Relaxed structures from a DFT study of an O vacancy near the interface of monoclinic ZrO2(001) on amorphous SiO2

They can include metastable forms and reference structures, such as a clean host or a free molecule. Learned potentials proposed many of the starting structures, and made any amorphous part.

A periodic cell (O355Si78Zr100, charge +2), relaxed in HSE06:
533
Lattice="11.6852 11.6515 0 -11.4247 11.6515 0 0 0 26.6745" pbc="T T T"
O -0.943 1.855 0.145
O 0.566 4.125 0.086
O 2.905 8.715 0.122
O -3.533 8.896 0.112
O 8.03 8.922 0.134
O -8.063 11.423 0.101
O 3.493 11.422 0.112
O -0.817 13.487 0.142
O 0.665 15.768 0.096
O 3.029 20.358 0.13
O 1.209 6.808 0.241
O 1.31 18.463 0.243
O -5.206 15.836 0.346
O 6.368 15.832 0.356
O 0.607 9.382 0.533
O -8.61 13.954 0.537
O 2.939 13.951 0.545
O 0.734 21.039 0.525
O -1.808 5.348 0.561
Zr -5.789 11.486 0.649
O -3.904 11.927 0.644
O -1.683 17.004 0.583
Zr 5.77 11.493 0.663
O 7.655 11.933 0.658
O -6.093 7.081 0.833
O 5.489 7.09 0.811
Zr 3.568 6.832 0.983
Zr -1.465 9.081 0.991
Zr 3.669 18.478 1.031
Zr -1.329 20.739 1.001
Zr 0.816 2.258 1.266
Zr -3.715 4.521 1.277
Zr 0.939 13.909 1.266
Zr -3.602 16.181 1.267
Zr -2.226 12.453 1.426
Zr 9.337 12.454 1.434
Zr -6.652 14.869 1.411
Zr 4.913 14.87 1.422
Zr 0.148 5.64 1.612
Zr -9.118 10.191 1.574
Zr 2.441 10.188 1.579
Zr 0.271 17.294 1.618
Zr -4.688 8.059 1.68
Zr 6.878 8.067 1.693
O 3.669 4.94 1.798
O -10.208 11.98 1.818
O 1.344 11.975 1.818
O -3.043 14.372 1.842
O 3.806 16.575 1.815
O -5.644 9.82 1.901
O 5.914 9.823 1.913
O 8.522 14.367 1.86
O -0.815 7.42 2.046
O -0.682 19.081 2.058
O -1.356 10.799 2.429
O 10.202 10.799 2.438
O -5.918 13.137 2.391
O 5.642 13.133 2.403
O -3.753 6.227 2.486
O -3.623 17.88 2.492
O 0.915 3.824 2.58
O -8.246 8.46 2.613
O 3.312 8.452 2.609
O 1.047 15.477 2.583
O -2.856 8.742 2.732
O -0.626 1.765 2.787
O 8.702 8.743 2.756
O -7.661 11.057 2.82
O 3.892 11.054 2.831
O -0.501 13.42 2.779
O 1.879 17.983 2.835
O 1.726 6.328 2.853
O -5.06 15.71 2.865
O 6.5 15.703 2.874
O -1.139 5.17 3.267
O 1.26 9.828 3.306
O -3.227 12.228 3.311
O 8.33 12.224 3.324
O -7.872 14.53 3.254
O 3.689 14.526 3.271
O -1.001 16.831 3.276
O 1.384 21.48 3.296
O -5.612 7.661 3.528
O 5.939 7.661 3.527
Zr 2.661 4.664 3.729
Zr -1.979 7.04 3.73
Zr -11.201 11.66 3.694
Zr 0.353 11.664 3.687
Zr -4.215 13.978 3.718
Zr 7.335 13.969 3.731
Zr 2.786 16.308 3.738
Zr -1.842 18.695 3.748
Zr -6.671 9.439 3.775
Zr 4.885 9.438 3.781
Zr -7.416 12.726 4.037
Zr -2.816 10.402 4.104
Zr 8.742 10.403 4.122
Zr 4.132 12.723 4.052
Zr -0.607 3.396 4.184
Zr -5.186 5.753 4.191
Zr 1.79 8.016 4.154
Zr -0.478 15.05 4.183
Zr -5.049 17.407 4.191
Zr 1.918 19.67 4.156
O 4.371 5.439 4.519
O -4.836 10.125 4.491
O 6.721 10.122 4.508
O -9.466 12.448 4.452
O 2.082 12.452 4.453
O -2.491 14.722 4.548
O 4.498 17.087 4.521
O -2.615 3.056 4.563
O -0.23 7.626 4.603
O -0.097 19.272 4.619
O 1.306 3.678 5.139
O -3.285 5.99 5.148
O -0.937 10.65 5.072
O 10.616 10.662 5.081
O -5.529 12.996 5.063
O 6.022 12.99 5.076
O 1.43 15.327 5.146
O -7.896 8.333 5.194
O 3.662 8.33 5.2
O -3.155 17.648 5.154
O -0.296 1.481 5.396
O -2.52 8.454 5.389
O -7.123 10.811 5.388
O 4.43 10.804 5.399
O -0.177 13.133 5.378
O -4.755 15.464 5.427
O 6.804 15.455 5.437
O -2.379 20.106 5.424
O 2.102 6.119 5.458
O 2.225 17.776 5.452
O -3.208 11.416 5.95
O -7.804 13.74 5.926
O 3.744 13.724 5.946
O -0.971 4.432 6.006
O 1.375 9.048 5.972
O 8.348 11.418 5.975
O -0.851 16.09 5.997
O 1.501 20.722 5.95
O -5.554 6.66 6.088
O 6.004 6.668 6.091
Zr 1.618 1.751 6.316
Zr -5.213 11.058 6.323
Zr 6.339 11.057 6.339
Zr 1.732 13.41 6.322
Zr -3.004 4.09 6.381
Zr 3.971 6.426 6.409
Zr -0.619 8.707 6.358
Zr -2.876 15.753 6.381
Zr 4.089 18.061 6.414
Zr -0.479 20.347 6.389
Zr -1.454 12.094 6.724
Zr 10.102 12.086 6.739
Zr -6.065 14.426 6.725
Zr 5.479 14.426 6.743
Zr 0.794 5.096 6.799
Zr -3.799 7.416 6.798
Zr -8.425 9.743 6.768
Zr 3.133 9.747 6.78
Zr 0.899 16.769 6.816
Zr -3.665 19.072 6.822
O -4.774 9.207 7.14
O 2.148 11.538 7.077
O -9.397 11.551 7.09
O 4.414 4.584 7.185
O 6.78 9.207 7.156
O -2.382 13.926 7.184
O 9.199 13.932 7.216
O 4.532 16.227 7.183
O -0.133 6.904 7.261
O -0.014 18.576 7.29
O -0.608 10.394 7.666
O -5.191 12.732 7.692
O 6.385 12.731 7.707
O -0.476 22.044 7.683
O 1.656 3.398 7.753
O -2.924 5.716 7.802
O -7.537 8.045 7.799
O 4.02 8.042 7.811
O 1.773 15.058 7.756
O -2.805 17.376 7.813
O 0.114 1.322 8.021
O -2.104 8.271 8.034
O -6.721 10.611 7.975
O 4.836 10.612 7.984
O 0.234 12.964 7.993
O -4.345 15.317 8.035
O 7.214 15.302 8.044
O 2.482 5.968 8.09
O 2.604 17.62 8.082
O -1.984 19.921 8.097
O -2.56 11.756 8.547
O 2.138 21.04 8.543
O 2.038 9.402 8.594
O 9.035 11.776 8.59
O -7.14 14.109 8.561
O 4.429 14.108 8.58
O -0.316 4.738 8.701
O -4.845 7.097 8.717
O 6.704 7.103 8.742
O -0.205 16.41 8.667
Zr -10.459 11.209 8.925
Zr 1.092 11.234 8.913
Zr -3.46 13.562 8.943
Zr 3.366 4.248 8.979
Zr -1.221 6.57 9.034
Zr -5.848 8.888 8.97
Zr 5.714 8.892 8.992
Zr 8.108 13.561 8.962
Zr 3.452 15.89 9.007
Zr -1.117 18.233 9.126
Zr -2.104 9.955 9.342
Zr -6.7 12.266 9.312
Zr 4.861 12.27 9.318
Zr 0.141 2.9 9.404
Zr -4.442 5.249 9.44
Zr 9.448 9.939 9.395
Zr 0.269 14.591 9.414
Zr 2.503 7.632 9.473
Zr -4.271 16.911 9.457
Zr 2.623 19.282 9.475
O -8.709 11.907 9.718
O 2.846 11.946 9.686
O -4.093 9.588 9.775
O 7.453 9.635 9.777
O -1.729 14.106 9.935
O -6.297 16.606 9.923
O 5.249 16.568 9.896
O -1.828 2.542 9.992
O 0.518 7.168 9.964
O 0.656 18.825 9.971
O -0.229 10.224 10.217
O -0.101 21.901 10.244
O -4.817 12.504 10.298
O 6.755 12.53 10.302
O 1.979 3.265 10.352
O -7.134 7.808 10.421
O 4.425 7.813 10.447
O 2.133 14.855 10.356
O -2.566 5.509 10.466
O -2.436 17.085 10.45
O 0.464 1.024 10.621
O -6.361 10.299 10.557
O 5.178 10.295 10.579
O 0.592 12.65 10.604
O -4.051 14.975 10.573
O 7.543 14.995 10.605
O 2.849 5.637 10.689
O -1.793 8.013 10.678
O 2.976 17.28 10.678
O -1.648 19.623 10.809
O -7.104 13.318 11.092
O 4.474 13.275 11.121
O 2.092 8.781 11.246
O -2.526 11.025 11.177
O 9.026 11.052 11.204
O 2.244 20.565 11.153
O -0.115 15.569 11.3
O -4.851 6.202 11.493
O -0.224 4.002 11.555
Zr -4.442 10.539 11.643
Zr -9.094 12.832 11.595
Zr 2.459 12.861 11.572
Zr -2.161 15.323 11.641
O -4.698 17.842 11.625
Zr -2.297 3.686 11.709
Zr 4.768 5.959 11.7
Zr 7.11 10.544 11.661
Zr 4.823 17.611 11.656
Zr 0.11 8.325 11.753
Zr -5.273 13.875 11.827
Zr 6.288 13.88 11.838
Zr 0.239 19.959 11.776
Zr -7.685 9.516 11.927
Zr -0.733 11.646 11.87
Zr 10.825 11.622 11.898
Zr 1.631 4.621 11.956
Zr -3.074 7.13 12.013
Zr 3.881 9.502 11.965
Zr 1.671 16.27 12.087
O 2.994 11.166 12.296
O -3.992 8.776 12.41
O 7.563 8.834 12.426
O -8.503 11.212 12.378
O 5.156 15.529 12.548
Zr -2.944 18.762 12.482
O -6.433 15.535 12.565
O 1.593 18.571 12.617
O 1.256 6.702 12.736
O -0.455 9.921 12.703
O -0.351 21.561 12.742
O 2.51 2.911 12.902
O -4.192 12.342 12.912
O 7.36 12.35 12.938
O -1.748 13.3 12.869
O 9.813 13.329 12.894
O 2.69 14.556 12.907
O 3.896 7.665 13.031
O -7.55 7.758 13.038
O -2.322 5.166 13.147
O -6.052 10.601 13.122
O 5.467 10.601 13.141
O -3.775 14.742 13.079
O 7.811 14.754 13.111
O -1.207 7.304 13.211
O -10.737 12.263 13.221
O 0.812 12.254 13.217
O -2.013 16.63 13.16
O 3.419 17.088 13.318
O -0.861 18.758 13.258
O 3.161 5.346 13.366
Si 2.616 6.851 13.65
O -6.67 13.245 13.623
Si -7.442 14.755 13.598
Si 4.146 14.773 13.601
Si 2.847 18.581 13.633
O 4.918 13.259 13.651
Si -3.15 13.37 13.689
Si 8.407 13.364 13.716
O 0.583 16.466 13.693
Si -0.77 17.264 14.011
Si -1.717 6.154 14.268
O 1.561 9.836 14.312
Si -6.383 11.703 14.264
Si 5.169 11.714 14.284
O 1.718 21.523 14.313
Si -10.727 11.334 14.536
Si 0.805 11.311 14.518
O -3.247 18.689 14.46
O -3.066 6.868 14.855
O 2.233 7.42 15.113
O -0.709 11.041 15.093
O -7.622 11.135 15.086
O 10.877 11.076 15.123
O 3.89 11.177 15.065
O -7.545 15.147 15.116
O 4.072 15.217 15.107
O 2.431 19.111 15.106
O -3.228 13.346 15.311
O 8.316 13.337 15.335
O -5.292 11.92 15.418
O -0.9 5.504 15.516
O 6.253 11.894 15.452
Si 1.62 8.839 15.606
O -0.926 17.047 15.611
Si 1.765 20.51 15.595
O 9.084 9.175 15.71
O -9.907 12.006 15.78
O 1.595 11.955 15.795
O -2.482 9.207 15.945
Si -3.076 19.378 15.899
O 0.091 8.736 16.121
O 0.235 20.39 16.076
Si -0.951 21.51 16.131
Si -3.061 7.727 16.238
Si -1.049 9.907 16.201
Si -8.618 11.187 16.341
Si 2.914 11.174 16.336
Si -4.536 13.049 16.276
Si 7.012 13.025 16.308
O 6.893 7.911 16.547
O -5.432 14.398 16.492
O 6.116 14.373 16.526
Si -6.835 15.229 16.556
Si 4.724 15.226 16.575
O -9.031 9.65 16.704
O 2.544 9.62 16.687
O 4.716 5.159 16.838
O -4.546 7.754 16.777
O 4.903 16.788 16.927
O -2.267 18.568 17.07
Si -0.948 5.828 17.156
Si -1.045 17.517 17.158
O -2.118 6.938 17.294
O 3.616 14.57 17.539
O 0.484 6.435 17.552
O 10.382 10.463 17.607
O -1.038 10.579 17.643
O -7.975 11.947 17.596
O 3.555 11.927 17.592
O -7.905 14.594 17.571
O 0.333 18.23 17.609
O -6.889 7.737 17.7
O -4.207 12.415 17.723
O 4.699 7.709 17.78
O 7.355 12.402 17.752
Si 6.193 8.36 17.916
O -5.168 9.959 17.937
Si -5.419 8.374 17.981
O 6.397 9.952 17.999
Si 4.369 17.847 18.036
Si 4.342 6.147 18.071
O -1.228 4.625 18.23
O 2.789 17.75 18.236
O -1.273 16.376 18.328
Si -8.315 13.299 18.429
Si 3.21 13.285 18.416
O 2.813 6.019 18.518
O 1.541 1.641 18.776
Si -4.456 11.171 18.758
Si 7.106 11.166 18.802
O 1.645 13.253 18.776
Si 1.325 6.414 18.939
Si 1.349 18.112 18.853
Si 10.171 10.734 19.173
Si -1.377 10.757 19.205
O 5.27 5.61 19.269
O 6.784 7.758 19.312
O -4.948 7.85 19.442
O -2.995 10.793 19.369
O 8.566 10.82 19.433
O 5.129 17.413 19.387
O 10.947 12.093 19.563
O 1.282 7.847 19.653
O -0.649 12.107 19.681
O -7.385 13.343 19.728
O 4.148 13.336 19.709
O 1.43 19.492 19.664
Si -0.681 4.4 19.785
Si -0.567 16.088 19.798
O 0.799 16.956 19.837
O 0.648 5.318 19.911
O -5.513 11.478 19.936
Si 0.441 1.467 19.957
O -0.722 9.53 20.038
O 6.039 11.492 19.966
Si 0.556 13.139 19.976
O -0.566 21.196 20.032
O -0.292 2.886 20.125
Si 6.31 6.46 20.15
O -0.173 14.559 20.073
Si -5.412 6.517 20.226
O -4.156 5.537 20.408
O -9.682 10.211 20.53
O 1.83 10.234 20.527
O -3.858 17.177 20.452
Si 0.73 9.034 20.575
Si 0.877 20.685 20.574
Si -6.535 12.431 20.744
Si 4.989 12.435 20.743
O -1.75 4.838 20.915
O -1.497 16.485 21.065
O -10.181 12.631 21.296
O 1.373 12.667 21.314
O 5.536 6.831 21.535
Si -3.192 5.024 21.596
O -7.676 11.631 21.612
O 3.852 11.627 21.607
O -5.536 13.393 21.56
O 5.953 13.415 21.572
O -6.072 6.873 21.66
Si -9.281 11.313 21.664
Si 2.246 11.328 21.666
Si -2.963 16.664 21.686
O 0.585 8.57 22.123
O -6.116 15.879 22.071
O 5.384 15.9 22.107
O 0.713 20.234 22.126
O -3.602 15.251 22.237
O 7.897 15.259 22.178
Si -5.112 14.665 22.44
Si 6.395 14.681 22.442
Si 5.118 5.731 22.647
Si 5.209 17.386 22.731
O -3.187 6.178 22.76
O -2.996 17.828 22.837
O -9.752 10.674 23.101
O 1.778 10.679 23.098
O 3.625 5.851 23.197
O 3.719 17.513 23.272
Si 0.795 9.415 23.488
Si 0.935 21.072 23.491
O -5.335 17.549 23.93
O -5.469 5.867 23.988
O -0.632 9.911 24.037
O -5.336 14.129 23.962
O 6.211 14.149 23.971
Si -4.064 6.629 24.065
Si -3.929 18.289 24.095
O -0.483 21.585 24.05
O -4.32 8.203 24.31
O 7.247 8.212 24.337
O 1.75 4.713 24.446
O -1.187 12.346 24.43
O 10.365 12.365 24.438
O -0.191 3.006 24.513
O -0.093 14.648 24.518
O 1.85 16.342 24.473
Si 3.267 5.196 24.642
O -3.145 10.457 24.55
O 8.421 10.467 24.562
O 1.368 8.478 24.675
O -7.866 13.103 24.669
O 3.694 13.096 24.68
Si 3.359 16.83 24.698
O 1.499 20.125 24.675
O -0.72 5.531 24.851
Si -1.627 10.846 24.876
Si 9.937 10.861 24.887
O -0.628 17.171 24.863
Si -6.582 14.095 24.968
Si 4.969 14.094 24.983
O -7.235 15.562 25.019
O 4.3 15.553 25.058
Si 0.37 4.387 25.15
Si 0.462 16.027 25.161
Si -0.346 1.63 25.299
Si -4.161 9.461 25.337
Si -0.221 13.266 25.296
O -3.294 6.065 25.378
Si 7.404 9.477 25.354
O -3.203 17.717 25.436
O 3.49 6.234 25.808
O -5.489 10.267 25.76
O 6.073 10.279 25.77
O -10.271 12.735 25.756
O 1.284 12.733 25.753
Si -1.756 6.246 25.858
Si -1.648 17.899 25.879
O 3.582 17.86 25.866
O -1.313 7.759 26.099
Si -8.635 12.755 26.056
Si 2.918 12.752 26.065
O -1.202 19.412 26.106
Si 1.406 8.291 26.275
Si 1.533 19.94 26.274
O -6.158 13.497 26.433
O 5.402 13.497 26.446
O -1.496 10.835 26.497
O 10.066 10.851 26.509
